Relaxed point defects in CdZn4Se4S (I-4)

Each is one defect in a periodic cell, named by the atoms that it adds and removes. Nearby atoms may have rearranged, and its site needn't be the most stable one. Unless it was free, the lattice is the bulk crystal's, which may come from another functional.

One Zn vacancy (Cd6S6Se24Zn23), relaxed in r2SCAN+rVV10:
59
Lattice="4.4804 4.4804 8.5187 0 0 17.0374 8.9608 -8.9608 0" pbc="T T T"
Se 3.368 -2.594 1.13
Cd 4.42 -4.403 2.746
Zn 2.838 -0.86 2.785
Se 8.055 -6.99 4.157
S 4.406 -0.03 4.201
Se 6.372 -3.54 4.299
Zn 5.319 -1.673 5.487
Cd 0.299 0.157 5.58
Zn 7.296 -5.293 5.739
Se 3.56 -2.527 7.024
Se 4.471 2.053 7.009
S 9 -4.441 7.11
Se 6.981 -0.992 7.191
Se 2.245 1.141 7.392
Cd 4.425 4.341 8.441
Cd 4.483 -4.469 8.524
Zn 8.096 -2.756 8.473
Zn 9.853 -6.054 8.579
Zn 5.933 0.758 8.557
Zn 2.816 -0.913 8.703
Se 9.931 -1.881 9.845
Se 8.057 -7.072 9.864
Se 6.395 -3.532 10.071
S 4.447 -0.08 10.134
Se 11.545 -5.364 10.167
Zn 7.281 -5.355 11.438
Zn 5.353 -1.8 11.427
Zn 3.6 1.739 11.371
Zn 10.661 -3.532 11.504
Se 3.443 -2.66 12.742
Se 5.504 2.59 12.662
S 8.97 -4.465 12.818
Se 7.089 -0.937 12.903
Se 1.83 0.982 12.894
Zn 3.158 -0.653 13.963
Zn 9.9 -6.104 14.224
Zn 8.13 -2.749 14.166
Zn 6.26 0.915 14.278
Se 8.041 -7.09 15.482
Se 9.962 -1.868 15.517
Se 11.748 -5.315 15.643
S 4.53 0.033 15.628
Se 6.406 -3.541 15.706
Zn 5.332 -1.754 16.963
Zn 3.595 1.756 16.962
Zn 7.29 -5.388 17.067
Zn 10.726 -3.588 17.067
S 8.994 -4.461 18.381
Se 1.843 0.934 18.434
Se 5.416 2.581 18.37
Se 7.041 -0.971 18.523
Zn 9.885 -6.119 19.766
Zn 8.103 -2.789 19.776
Zn 6.057 0.79 19.927
Cd 13.306 -4.574 19.965
Se 9.907 -1.894 21.177
Se 11.498 -5.601 21.452
Zn 10.707 -3.681 22.643
Cd 8.953 -0.067 22.792
